Relaxed structures from a DFT study of an adatom of Ti on the Se face on free-standing monolayer MoSSe (Janus 2H)

They can include metastable forms and reference structures, such as a clean host or a free molecule. Learned potentials proposed many of the starting structures, and made any amorphous part.

A slab (Mo36S36Se36Ti, charge -2), relaxed in r2SCAN+rVV10:
109
Lattice="19.4219 0 0 -9.7109 16.8198 0 0 0 19" pbc="T T F"
Ti 8.093 14.015 7.207
Se 6.282 12.97 8.205
Se 9.904 12.971 8.206
Se 8.093 16.107 8.204
Se 8.093 10.244 8.471
Se -8.063 15.902 8.47
Se 4.827 15.902 8.47
Se 0.025 1.896 8.551
Se 3.246 1.885 8.562
Se 6.477 1.87 8.581
Se 9.708 1.87 8.58
Se 12.94 1.885 8.562
Se 16.161 1.896 8.551
Se -1.618 4.684 8.567
Se 1.619 4.684 8.574
Se 4.854 4.673 8.581
Se 8.093 4.668 8.58
Se 11.331 4.673 8.581
Se 14.566 4.684 8.574
Se -3.234 7.477 8.578
Se -0.003 7.477 8.578
Se 3.227 7.469 8.574
Se 6.464 7.46 8.562
Se 9.721 7.46 8.562
Se 12.959 7.469 8.574
Se 4.844 10.243 8.551
Se 11.341 10.244 8.551
Se -4.845 10.273 8.567
Se -1.618 10.276 8.578
Se 1.608 10.273 8.567
Se -6.438 13.09 8.551
Se -3.226 13.077 8.575
Se -0.01 13.076 8.575
Se 3.202 13.09 8.552
Se -4.837 15.885 8.563
Se -1.618 15.884 8.582
Se 1.601 15.884 8.562
Mo 8.092 14.016 9.948
Mo 3.237 0 10.228
Mo 12.948 0 10.228
Mo -1.618 2.804 10.236
Mo 8.093 8.409 10.228
Mo -6.474 11.213 10.237
Mo 3.237 11.213 10.237
Mo 6.522 11.161 10.201
Mo 9.663 11.161 10.201
Mo -8.071 14.084 10.201
Mo 4.835 14.084 10.202
Mo -9.642 16.804 10.2
Mo 6.405 16.804 10.2
Mo 6.477 0.001 10.267
Mo 9.709 0.001 10.267
Mo 1.623 2.815 10.257
Mo 4.858 2.805 10.267
Mo 8.093 2.803 10.272
Mo 11.327 2.805 10.267
Mo 14.562 2.815 10.257
Mo -3.235 5.61 10.267
Mo -0.002 5.61 10.267
Mo 3.233 5.609 10.271
Mo 6.474 5.604 10.267
Mo 9.711 5.604 10.267
Mo 12.952 5.609 10.271
Mo -4.851 8.41 10.267
Mo -1.618 8.41 10.271
Mo 1.615 8.41 10.267
Mo 4.848 8.4 10.257
Mo 11.337 8.4 10.257
Mo -3.235 11.21 10.267
Mo -0.002 11.21 10.267
Mo -4.843 14.015 10.257
Mo -1.618 14.012 10.271
Mo 1.607 14.015 10.257
S 6.543 13.121 11.569
S 9.641 13.122 11.568
S 8.093 15.806 11.568
S -0.004 1.837 11.746
S 16.19 1.836 11.746
S 4.881 10.299 11.746
S 8.092 10.278 11.747
S 11.304 10.299 11.746
S -6.504 13.094 11.746
S 3.268 13.094 11.746
S -8.093 15.886 11.747
S 4.856 15.886 11.747
S 3.231 1.858 11.774
S 6.472 1.867 11.793
S 9.714 1.867 11.793
S 12.954 1.858 11.773
S -1.618 4.657 11.781
S 1.613 4.671 11.791
S 4.854 4.673 11.791
S 8.093 4.675 11.793
S 11.331 4.673 11.791
S 14.572 4.67 11.791
S -3.236 7.476 11.793
S 0 7.476 11.793
S 3.236 7.481 11.791
S 6.481 7.485 11.774
S 9.705 7.485 11.774
S 12.949 7.481 11.791
S -4.868 10.286 11.781
S -1.618 10.278 11.793
S 1.632 10.286 11.781
S -3.241 13.078 11.791
S 0.004 13.078 11.791
S -4.867 15.886 11.774
S -1.618 15.884 11.791
S 1.631 15.886 11.774

A slab (Mo36S36Se36Ti, charge -2, net moment 2 μB), relaxed in r2SCAN+rVV10:
109
Lattice="19.4219 0 0 -9.7109 16.8198 0 0 0 19" pbc="T T F"
Ti 17.805 0.935 7.214
Se 0.231 2.002 8.151
Se 15.957 2.001 8.154
Se 8.094 15.62 8.152
Se 3.306 1.881 8.492
Se 6.491 1.876 8.548
Se 9.696 1.876 8.548
Se 12.88 1.882 8.492
Se -1.618 4.686 8.454
Se 1.665 4.725 8.492
Se 14.522 4.724 8.493
Se -3.241 7.495 8.506
Se 0.005 7.495 8.505
Se 3.252 7.486 8.548
Se 12.935 7.485 8.549
Se -4.855 10.279 8.533
Se -1.618 10.286 8.524
Se 1.619 10.279 8.533
Se 4.854 10.261 8.548
Se 11.332 10.261 8.549
Se 6.451 13.016 8.493
Se 9.735 13.017 8.494
Se -6.459 13.068 8.506
Se -3.231 13.079 8.524
Se -0.006 13.078 8.524
Se 3.223 13.069 8.506
Se -8.081 15.879 8.456
Se -4.836 15.88 8.506
Se -1.618 15.885 8.533
Se 1.6 15.879 8.505
Se 4.845 15.879 8.455
Se 4.88 4.686 8.553
Se 8.093 4.679 8.573
Se 11.307 4.685 8.554
Se 6.481 7.472 8.573
Se 9.705 7.472 8.574
Se 8.093 10.252 8.554
Mo 19.333 0.05 10.031
Mo 16.276 0.051 10.029
Mo 17.803 2.701 10.029
Mo 3.246 0.01 10.169
Mo 12.939 0.01 10.168
Mo 1.66 2.826 10.158
Mo 4.868 2.807 10.231
Mo 11.318 2.806 10.232
Mo 14.525 2.825 10.161
Mo 0.014 5.609 10.168
Mo 3.247 5.615 10.231
Mo 12.94 5.615 10.232
Mo 16.173 5.609 10.169
Mo -4.848 8.412 10.223
Mo -1.618 8.41 10.205
Mo 1.613 8.412 10.222
Mo -6.468 11.217 10.223
Mo -3.235 11.214 10.22
Mo -0.001 11.214 10.219
Mo 3.232 11.218 10.223
Mo 6.471 11.201 10.232
Mo 9.715 11.201 10.232
Mo -4.855 14.016 10.205
Mo -1.618 14.014 10.22
Mo 1.619 14.016 10.205
Mo 4.86 14.004 10.169
Mo 8.092 13.97 10.16
Mo 11.326 14.005 10.169
Mo -3.237 16.813 10.222
Mo 0.002 16.813 10.223
Mo 8.093 2.801 10.254
Mo 6.477 5.608 10.264
Mo 9.709 5.608 10.264
Mo 4.854 8.411 10.254
Mo 8.093 8.407 10.264
Mo 11.332 8.411 10.254
S -0.021 1.858 11.575
S 16.207 1.856 11.576
S -1.618 4.567 11.604
S -8.183 15.938 11.605
S 4.947 15.938 11.603
S 8.092 15.909 11.577
S 3.215 1.86 11.71
S 12.97 1.859 11.711
S 1.6 4.657 11.709
S 14.587 4.657 11.711
S -3.223 7.449 11.724
S -0.012 7.449 11.723
S -4.848 10.282 11.747
S -1.618 10.272 11.738
S 1.612 10.282 11.746
S -6.489 13.106 11.725
S -3.242 13.085 11.738
S 0.006 13.085 11.738
S 3.253 13.106 11.724
S 6.477 13.106 11.71
S 9.708 13.106 11.71
S -4.883 15.888 11.724
S -1.618 15.878 11.746
S 1.648 15.887 11.724
S 6.468 1.853 11.761
S 9.718 1.853 11.761
S 4.845 4.666 11.77
S 8.093 4.665 11.786
S 11.341 4.666 11.77
S 3.22 7.478 11.76
S 6.468 7.479 11.786
S 9.718 7.479 11.786
S 12.966 7.478 11.761
S 4.845 10.292 11.761
S 8.093 10.291 11.77
S 11.341 10.292 11.761

A slab (Mo36S36Se36Ti, charge -2, net moment 6 μB), relaxed in r2SCAN+rVV10:
109
Lattice="19.4219 0 0 -9.7109 16.8198 0 0 0 19" pbc="T T F"
Ti 8.093 14.016 7.074
Se 6.391 13.034 8.568
Se 9.794 13.034 8.569
Se 8.093 15.981 8.569
Se 0.012 1.889 8.689
Se 3.244 1.875 8.706
Se 6.476 1.87 8.718
Se 9.71 1.87 8.718
Se 12.942 1.875 8.706
Se 16.173 1.889 8.689
Se -1.618 4.679 8.704
Se 1.621 4.678 8.71
Se 4.857 4.672 8.716
Se 8.093 4.67 8.719
Se 11.329 4.672 8.716
Se 14.565 4.678 8.71
Se -3.235 7.476 8.711
Se -0.001 7.476 8.711
Se 3.233 7.471 8.71
Se 6.472 7.467 8.706
Se 9.714 7.467 8.706
Se 12.953 7.471 8.71
Se -4.849 10.275 8.705
Se -1.618 10.277 8.711
Se 1.613 10.275 8.705
Se 4.845 10.259 8.69
Se 8.093 10.26 8.663
Se 11.341 10.259 8.69
Se -6.45 13.082 8.69
Se -3.23 13.081 8.71
Se -0.006 13.08 8.71
Se 3.214 13.082 8.69
Se -8.075 15.895 8.663
Se -4.846 15.888 8.706
Se -1.618 15.886 8.716
Se 1.61 15.888 8.706
Se 4.839 15.895 8.662
Mo 8.092 14.017 10.297
Mo 0.027 0.003 10.363
Mo 3.237 0 10.384
Mo 6.476 -0.001 10.405
Mo 9.71 -0.001 10.404
Mo 12.949 0 10.384
Mo 16.158 0.003 10.364
Mo -1.618 2.803 10.38
Mo 1.62 2.807 10.394
Mo 4.856 2.805 10.404
Mo 8.093 2.803 10.407
Mo 11.33 2.805 10.405
Mo 14.565 2.808 10.394
Mo -3.235 5.607 10.399
Mo -0.001 5.607 10.399
Mo 3.237 5.607 10.401
Mo 6.473 5.606 10.405
Mo 9.713 5.606 10.405
Mo 12.949 5.607 10.401
Mo -4.853 8.411 10.399
Mo -1.618 8.41 10.399
Mo 1.617 8.411 10.399
Mo 4.853 8.407 10.395
Mo 8.093 8.411 10.384
Mo 11.333 8.407 10.395
Mo -6.473 11.213 10.38
Mo -3.237 11.211 10.399
Mo 0.001 11.211 10.399
Mo 3.237 11.213 10.38
Mo 6.486 11.189 10.364
Mo 9.7 11.188 10.364
Mo -8.076 14.038 10.364
Mo -4.851 14.015 10.395
Mo -1.618 14.016 10.402
Mo 1.615 14.015 10.395
Mo 4.84 14.039 10.364
S 6.495 13.094 11.832
S 9.69 13.094 11.832
S 8.093 15.862 11.832
S -0.003 1.858 11.9
S 3.232 1.862 11.914
S 6.473 1.868 11.926
S 9.713 1.868 11.926
S 12.953 1.862 11.915
S 16.189 1.858 11.899
S -1.618 4.663 11.913
S 1.617 4.672 11.919
S 4.853 4.674 11.924
S 8.093 4.674 11.926
S 11.333 4.674 11.925
S 14.569 4.672 11.919
S -3.235 7.476 11.92
S -0.001 7.476 11.92
S 3.237 7.477 11.92
S 6.478 7.483 11.915
S 9.708 7.483 11.915
S 12.949 7.477 11.92
S -4.863 10.283 11.913
S -1.618 10.277 11.92
S 1.627 10.283 11.913
S 4.863 10.288 11.9
S 8.093 10.283 11.896
S 11.323 10.288 11.9
S -6.485 13.084 11.9
S -3.238 13.081 11.92
S 0.002 13.08 11.92
S 3.249 13.084 11.9
S -8.096 15.884 11.896
S -4.863 15.884 11.914
S -1.618 15.882 11.925
S 1.627 15.885 11.915
S 4.859 15.883 11.896

A slab (Mo36S36Se36Ti, charge -2, net moment 4 μB), relaxed in r2SCAN+rVV10:
109
Lattice="19.4219 0 0 -9.7109 16.8198 0 0 0 19" pbc="T T F"
Ti 17.818 0.928 7.189
Se 0.209 2.028 8.22
Se 8.054 15.628 8.219
Se 15.992 1.978 8.261
Se -1.612 4.727 8.449
Se 4.807 15.852 8.446
Se 3.307 1.888 8.52
Se 12.879 1.883 8.507
Se 1.678 4.726 8.517
Se 14.521 4.727 8.507
Se -3.24 7.506 8.523
Se 0.015 7.5 8.531
Se -1.616 10.289 8.545
Se 6.459 13.006 8.516
Se 9.731 13.013 8.517
Se -6.46 13.069 8.524
Se -3.233 13.081 8.544
Se -0.007 13.077 8.545
Se 3.223 13.058 8.531
Se -8.081 15.88 8.472
Se -4.837 15.882 8.526
Se 1.59 15.875 8.524
Se 6.492 1.878 8.57
Se 9.693 1.876 8.568
Se 4.883 4.687 8.581
Se 8.093 4.679 8.597
Se 11.307 4.686 8.575
Se 3.257 7.487 8.576
Se 6.482 7.471 8.602
Se 9.706 7.472 8.596
Se 12.934 7.489 8.566
Se 8.094 10.248 8.58
Se -4.856 10.282 8.551
Se 1.622 10.277 8.56
Se 4.857 10.257 8.576
Se 11.332 10.26 8.569
Se -1.622 15.886 8.553
Mo 19.332 0.061 10.04
Mo -1.578 2.759 10.022
Mo 6.523 16.81 10.019
Mo 3.245 0.011 10.187
Mo 12.939 0.006 10.178
Mo 1.668 2.836 10.196
Mo 11.321 2.8 10.248
Mo 14.516 2.835 10.177
Mo 0.016 5.606 10.183
Mo 12.947 5.617 10.247
Mo 16.175 5.613 10.179
Mo -4.848 8.415 10.238
Mo -1.617 8.414 10.224
Mo 1.62 8.411 10.25
Mo -6.47 11.221 10.241
Mo -3.235 11.216 10.238
Mo -0.002 11.215 10.24
Mo 3.238 11.212 10.25
Mo -4.859 14.019 10.221
Mo -1.619 14.014 10.238
Mo 1.616 14.015 10.224
Mo 4.864 14.005 10.181
Mo 8.094 13.958 10.193
Mo 11.325 14.002 10.186
Mo -3.241 16.815 10.243
Mo -0.001 16.813 10.239
Mo 4.871 2.807 10.254
Mo 8.095 2.802 10.275
Mo 3.249 5.618 10.259
Mo 6.481 5.607 10.29
Mo 9.711 5.608 10.284
Mo 4.857 8.41 10.281
Mo 8.096 8.405 10.29
Mo 11.333 8.41 10.274
Mo 6.471 11.2 10.259
Mo 9.717 11.199 10.252
S 16.226 1.846 11.548
S -0.017 1.863 11.592
S -1.617 4.586 11.623
S -8.189 15.94 11.613
S 4.93 15.927 11.624
S 8.091 15.909 11.584
S 3.224 1.857 11.734
S 12.973 1.854 11.725
S 1.601 4.667 11.738
S 14.592 4.66 11.725
S -0.012 7.448 11.739
S -3.225 7.452 11.735
S -6.49 13.108 11.739
S 3.256 13.108 11.738
S 6.472 13.103 11.736
S 9.716 13.1 11.732
S -4.886 15.887 11.74
S 1.646 15.888 11.734
S 6.471 1.853 11.781
S 9.72 1.851 11.777
S 4.849 4.664 11.794
S 8.099 4.664 11.807
S 11.346 4.664 11.781
S 3.226 7.479 11.789
S 6.472 7.478 11.811
S 9.722 7.476 11.806
S 12.969 7.479 11.776
S -4.85 10.283 11.762
S -1.619 10.274 11.756
S 1.611 10.284 11.768
S 4.849 10.289 11.788
S 8.098 10.289 11.792
S 11.343 10.291 11.779
S -3.246 13.088 11.753
S 0.005 13.086 11.756
S -1.619 15.879 11.763

A slab (Mo36S36Se36Ti, charge -2, net moment 4 μB), relaxed in HSE06:
109
Lattice="19.289 0 0 -9.6445 16.7047 0 0 0 19" pbc="T T F"
Ti 16.072 0 7.076
Se 16.076 1.973 8.567
Se 4.719 15.717 8.56
Se 8.137 15.72 8.572
Se 0.022 1.869 8.67
Se 3.226 1.859 8.719
Se 6.43 1.858 8.73
Se 9.634 1.859 8.719
Se 12.838 1.868 8.668
Se 1.616 4.649 8.719
Se 4.825 4.642 8.732
Se 8.035 4.642 8.732
Se 11.245 4.648 8.719
Se -1.594 4.662 8.7
Se 14.454 4.662 8.7
Se -3.214 7.431 8.719
Se 0.003 7.432 8.723
Se 3.216 7.424 8.73
Se 6.43 7.422 8.732
Se 9.644 7.424 8.73
Se 12.858 7.431 8.723
Se -4.82 10.209 8.727
Se -1.608 10.209 8.727
Se 1.603 10.203 8.723
Se 4.819 10.198 8.719
Se 8.041 10.198 8.719
Se 11.257 10.203 8.723
Se -6.423 12.989 8.719
Se -3.214 12.992 8.727
Se -0.005 12.989 8.719
Se 3.204 12.971 8.7
Se 6.43 12.969 8.668
Se 9.657 12.971 8.7
Se -8.011 15.777 8.7
Se -4.814 15.776 8.723
Se -1.614 15.776 8.723
Se 1.583 15.778 8.701
Mo 16.077 0 10.293
Mo 0.016 0.024 10.36
Mo 3.22 -0.001 10.398
Mo 6.431 0 10.407
Mo 9.641 -0.001 10.399
Mo 12.844 0.026 10.36
Mo -1.578 2.786 10.36
Mo 1.607 2.784 10.386
Mo 4.824 2.785 10.41
Mo 8.036 2.785 10.41
Mo 11.253 2.784 10.386
Mo 14.437 2.785 10.359
Mo -3.214 5.565 10.382
Mo 0.001 5.573 10.398
Mo 3.216 5.57 10.41
Mo 6.43 5.569 10.413
Mo 9.644 5.57 10.41
Mo 12.859 5.573 10.398
Mo -4.821 8.352 10.405
Mo -1.607 8.352 10.405
Mo 1.608 8.353 10.407
Mo 4.822 8.351 10.41
Mo 8.038 8.351 10.41
Mo 11.253 8.353 10.407
Mo -6.429 11.137 10.405
Mo -3.214 11.137 10.406
Mo 0.001 11.137 10.405
Mo 3.212 11.134 10.399
Mo 6.43 11.138 10.386
Mo 9.649 11.134 10.398
Mo -8.039 13.923 10.382
Mo -4.822 13.921 10.405
Mo -1.606 13.921 10.405
Mo 1.611 13.922 10.382
Mo 4.837 13.896 10.36
Mo 8.024 13.895 10.36
S 16.074 1.829 11.823
S 4.847 15.792 11.823
S 8.015 15.79 11.824
S -0.006 1.852 11.885
S 3.206 1.855 11.91
S 6.43 1.853 11.922
S 9.655 1.856 11.911
S 12.866 1.853 11.886
S -1.61 4.624 11.893
S 1.602 4.632 11.91
S 4.822 4.64 11.924
S 8.038 4.64 11.924
S 11.258 4.632 11.91
S 14.47 4.623 11.893
S -3.214 7.411 11.91
S 0 7.423 11.918
S 3.213 7.426 11.922
S 6.43 7.426 11.924
S 9.648 7.426 11.922
S 12.861 7.423 11.917
S -4.821 10.209 11.918
S -1.608 10.209 11.918
S 1.609 10.21 11.918
S 4.827 10.218 11.911
S 8.034 10.218 11.91
S 11.252 10.21 11.917
S -6.441 12.999 11.91
S -3.214 12.992 11.918
S 0.012 13 11.91
S 3.229 13.004 11.893
S 6.431 13.001 11.885
S 9.632 13.004 11.893
S -8.052 15.783 11.893
S -4.823 15.777 11.917
S -1.605 15.777 11.918
S 1.625 15.783 11.893

A slab (Mo36S36Se36Ti, net moment 2 μB), relaxed in r2SCAN+rVV10:
109
Lattice="19.4219 0 0 -9.7109 16.8198 0 0 0 19" pbc="T T F"
Se 8.093 15.61 6.605
Ti 8.096 16.502 8.66
Se -0.049 1.803 9.035
Se 3.223 1.848 9.025
Se 12.963 1.847 9.025
Se 16.236 1.8 9.034
Se 6.469 1.864 9.002
Se 9.718 1.864 9.002
Se -1.618 4.64 9.034
Se 1.614 4.646 9.019
Se 14.572 4.646 9.018
Se 4.853 4.668 8.999
Se 8.093 4.674 8.994
Se 11.333 4.668 8.999
Se -3.237 7.462 9.009
Se 0.002 7.462 9.009
Se 3.242 7.479 9.003
Se 6.477 7.489 8.999
Se 9.709 7.489 8.999
Se 12.945 7.48 9.003
Se -4.864 10.283 9.01
Se -1.618 10.276 9.009
Se 1.629 10.283 9.011
Se 4.876 10.311 9.018
Se 8.093 10.314 9.02
Se 11.311 10.31 9.017
Se -6.507 13.097 9.04
Se -3.247 13.085 9.013
Se 0.011 13.085 9.013
Se 3.271 13.097 9.04
Se -4.892 15.885 9.024
Se -1.618 15.883 9.007
Se 1.656 15.884 9.024
Se 6.529 13.17 9.059
Se 9.657 13.171 9.059
Se -8.2 15.872 9.08
Se 4.965 15.874 9.081
Mo 6.468 -0.001 10.695
Mo 9.718 -0.001 10.695
Mo 1.611 2.78 10.723
Mo 4.852 2.801 10.695
Mo 8.093 2.804 10.687
Mo 11.334 2.802 10.695
Mo 14.576 2.78 10.722
Mo 0.003 5.594 10.707
Mo 3.239 5.603 10.692
Mo 6.475 5.61 10.685
Mo 9.711 5.61 10.685
Mo 12.947 5.604 10.691
Mo 16.183 5.594 10.706
Mo -1.618 8.402 10.697
Mo 1.621 8.407 10.695
Mo 4.862 8.419 10.693
Mo 8.093 8.421 10.694
Mo 11.325 8.419 10.693
Mo 14.565 8.407 10.695
Mo -3.238 11.21 10.699
Mo 0.003 11.21 10.699
Mo 3.244 11.214 10.71
Mo 6.487 11.24 10.724
Mo 9.7 11.24 10.723
Mo 12.943 11.214 10.71
Mo -4.863 14.016 10.712
Mo -1.618 14.015 10.698
Mo 1.627 14.016 10.713
Mo -6.5 16.817 10.734
Mo 3.264 16.817 10.734
Mo 17.804 2.787 10.757
Mo 4.881 14.02 10.759
Mo 11.305 14.02 10.76
Mo 8.093 14.111 10.791
Mo 6.496 16.808 10.875
Mo 9.691 16.808 10.875
S 3.241 1.876 12.236
S 6.477 1.871 12.214
S 9.71 1.871 12.214
S 12.946 1.877 12.236
S -1.618 4.681 12.24
S 1.632 4.666 12.226
S 4.861 4.675 12.213
S 8.093 4.675 12.207
S 11.325 4.676 12.213
S 14.554 4.667 12.225
S -3.24 7.472 12.22
S 0.005 7.472 12.22
S 3.244 7.475 12.213
S 6.477 7.478 12.212
S 9.71 7.478 12.212
S 12.943 7.475 12.213
S -4.854 10.272 12.222
S -1.618 10.273 12.219
S 1.619 10.271 12.222
S 4.863 10.28 12.229
S 8.094 10.28 12.232
S 11.323 10.28 12.228
S -6.467 13.07 12.245
S -3.234 13.079 12.223
S -0.002 13.079 12.223
S 3.232 13.071 12.245
S -4.852 15.889 12.231
S -1.618 15.887 12.215
S 1.616 15.888 12.232
S 0.008 1.903 12.31
S 16.178 1.903 12.31
S 6.495 13.089 12.28
S 9.691 13.088 12.28
S -8.063 15.868 12.319
S 4.828 15.868 12.319
S 8.094 15.894 12.395

A slab (Mo36S36Se36Ti, net moment 2 μB), relaxed in HSE06:
109
Lattice="19.289 0 0 -9.6445 16.7047 0 0 0 19" pbc="T T F"
Se 8.036 15.565 6.59
Ti 8.039 16.352 8.671
Se 6.425 1.85 9.041
Se 9.65 1.85 9.041
Se 4.82 4.636 9.038
Se 8.038 4.641 9.034
Se 11.255 4.636 9.038
Se -3.215 7.412 9.049
Se 0.001 7.412 9.049
Se 3.219 7.428 9.042
Se 6.432 7.436 9.037
Se 9.643 7.436 9.037
Se 12.856 7.428 9.042
Se -4.83 10.213 9.05
Se -1.607 10.206 9.049
Se -1.607 15.774 9.047
Se -0.05 1.789 9.075
Se 3.203 1.835 9.062
Se 12.872 1.835 9.062
Se 16.125 1.789 9.074
Se -1.607 4.608 9.073
Se 1.602 4.615 9.057
Se 14.473 4.615 9.057
Se 1.616 10.213 9.05
Se 4.84 10.239 9.055
Se 8.037 10.24 9.055
Se 11.234 10.239 9.055
Se -6.46 13.006 9.078
Se -3.224 12.995 9.053
Se 0.011 12.995 9.053
Se 3.246 13.006 9.078
Se 6.48 13.078 9.092
Se 9.595 13.078 9.092
Se -8.138 15.764 9.116
Se -4.856 15.776 9.063
Se 1.642 15.775 9.063
Se 4.924 15.764 9.116
Mo 6.424 -0.001 10.727
Mo 9.651 -0.001 10.727
Mo 4.82 2.782 10.726
Mo 8.038 2.785 10.718
Mo 11.256 2.782 10.726
Mo 0.002 5.556 10.737
Mo 3.217 5.565 10.722
Mo 6.431 5.571 10.716
Mo 9.645 5.571 10.716
Mo 12.858 5.565 10.722
Mo 16.073 5.556 10.737
Mo -1.607 8.344 10.728
Mo 1.61 8.349 10.726
Mo 14.465 8.349 10.726
Mo 4.828 8.361 10.723
Mo 8.037 8.362 10.724
Mo 11.247 8.361 10.723
Mo -3.217 11.134 10.731
Mo 0.003 11.134 10.731
Mo 3.221 11.137 10.74
Mo 12.854 11.137 10.74
Mo -4.829 13.921 10.744
Mo -1.607 13.919 10.73
Mo 1.616 13.921 10.744
Mo 1.601 2.761 10.751
Mo 14.475 2.76 10.751
Mo 17.682 2.767 10.787
Mo 6.443 11.162 10.75
Mo 9.632 11.162 10.75
Mo 4.846 13.924 10.788
Mo 11.229 13.923 10.788
Mo 8.037 14.016 10.812
Mo -6.453 16.702 10.763
Mo 3.239 16.702 10.763
Mo 6.449 16.694 10.9
Mo 9.627 16.695 10.9
S 6.432 1.858 12.238
S 9.643 1.858 12.238
S 1.621 4.634 12.248
S 4.828 4.643 12.236
S 8.038 4.643 12.231
S 11.248 4.643 12.236
S 14.454 4.633 12.248
S -3.218 7.421 12.244
S 0.004 7.421 12.244
S 3.222 7.424 12.237
S 6.433 7.426 12.235
S 9.642 7.426 12.235
S 12.853 7.424 12.237
S -4.822 10.201 12.246
S -1.607 10.202 12.243
S 1.608 10.201 12.246
S -3.212 12.989 12.248
S -0.002 12.989 12.248
S -1.607 15.779 12.241
S 0.01 1.89 12.333
S 3.219 1.864 12.258
S 12.857 1.864 12.258
S 16.066 1.89 12.332
S -1.607 4.649 12.263
S 4.831 10.21 12.25
S 8.037 10.21 12.253
S 11.244 10.21 12.25
S -6.424 12.981 12.268
S 3.21 12.981 12.268
S 6.454 13.001 12.298
S 9.621 13 12.297
S -8.009 15.76 12.34
S -4.819 15.78 12.256
S 1.605 15.78 12.256
S 4.796 15.76 12.34
S 8.038 15.786 12.41

A slab (Mo36S36Se36Ti, charge +2, net moment 2 μB), relaxed in HSE06:
109
Lattice="19.289 0 0 -9.6445 16.7047 0 0 0 19" pbc="T T F"
Ti 0.002 0 7.058
Se 0 1.936 8.686
Se 3.254 1.878 8.687
Se 6.454 1.862 8.724
Se 9.645 1.858 8.736
Se 12.836 1.862 8.723
Se 16.036 1.878 8.687
Se 8.044 4.644 8.736
Se 11.246 4.644 8.736
Se -1.625 4.679 8.71
Se 1.626 4.679 8.71
Se 4.839 4.658 8.724
Se 14.451 4.658 8.723
Se -3.218 7.437 8.734
Se 0.001 7.436 8.734
Se 3.22 7.437 8.734
Se 6.432 7.424 8.736
Se 9.645 7.417 8.736
Se 12.858 7.424 8.736
Se -4.813 10.199 8.734
Se -1.604 10.21 8.742
Se 1.605 10.21 8.742
Se 4.814 10.199 8.734
Se 8.031 10.185 8.723
Se 11.26 10.185 8.723
Se 9.645 12.948 8.687
Se -6.405 12.958 8.71
Se -3.204 12.987 8.734
Se 0.001 12.99 8.742
Se 3.205 12.987 8.733
Se 6.406 12.958 8.71
Se -7.967 15.737 8.687
Se 7.969 15.737 8.686
Se -4.779 15.773 8.71
Se -1.594 15.774 8.734
Se 1.595 15.774 8.734
Se 4.781 15.773 8.71
Mo 0.001 0 10.325
Mo 3.234 0.019 10.366
Mo 6.438 0.005 10.409
Mo 9.645 0.004 10.422
Mo 12.852 0.005 10.408
Mo 16.057 0.019 10.366
Mo 1.633 2.791 10.366
Mo 4.832 2.79 10.395
Mo 8.041 2.788 10.419
Mo 11.249 2.788 10.419
Mo 14.458 2.79 10.395
Mo 17.657 2.791 10.366
Mo 0.001 5.562 10.401
Mo 3.224 5.573 10.409
Mo 6.436 5.57 10.419
Mo 9.645 5.568 10.424
Mo 12.854 5.57 10.419
Mo 16.066 5.573 10.408
Mo 8.039 8.347 10.419
Mo 11.251 8.347 10.419
Mo -1.609 8.351 10.423
Mo 1.61 8.351 10.423
Mo 4.826 8.351 10.422
Mo 14.464 8.351 10.422
Mo -3.217 11.136 10.423
Mo 0.001 11.137 10.429
Mo 3.218 11.136 10.423
Mo 6.431 11.127 10.408
Mo 9.645 11.126 10.395
Mo 12.859 11.127 10.409
Mo -4.827 13.924 10.401
Mo -1.607 13.924 10.423
Mo 1.609 13.924 10.423
Mo 4.828 13.924 10.4
Mo 8.045 13.896 10.366
Mo 11.245 13.896 10.366
S 0.001 1.843 11.854
S 3.217 1.857 11.9
S 6.428 1.861 11.927
S 9.645 1.86 11.94
S 12.862 1.861 11.926
S 16.073 1.857 11.9
S -1.613 4.624 11.909
S 1.614 4.624 11.909
S 4.826 4.636 11.927
S 8.039 4.641 11.941
S 11.252 4.641 11.941
S 14.464 4.636 11.926
S -3.218 7.419 11.937
S 0.001 7.41 11.932
S 3.219 7.419 11.937
S 6.434 7.423 11.94
S 9.645 7.423 11.941
S 12.856 7.422 11.94
S -4.828 10.208 11.937
S -1.61 10.207 11.942
S 1.611 10.207 11.942
S 4.829 10.208 11.937
S 8.043 10.208 11.927
S 11.247 10.208 11.927
S -6.446 12.996 11.91
S -3.226 13 11.932
S 0.001 12.997 11.942
S 3.228 13 11.931
S 6.447 12.996 11.909
S 9.645 12.991 11.9
S -8.048 15.783 11.855
S -4.832 15.79 11.91
S -1.61 15.782 11.937
S 1.611 15.782 11.937
S 4.834 15.79 11.909
S 8.049 15.783 11.854
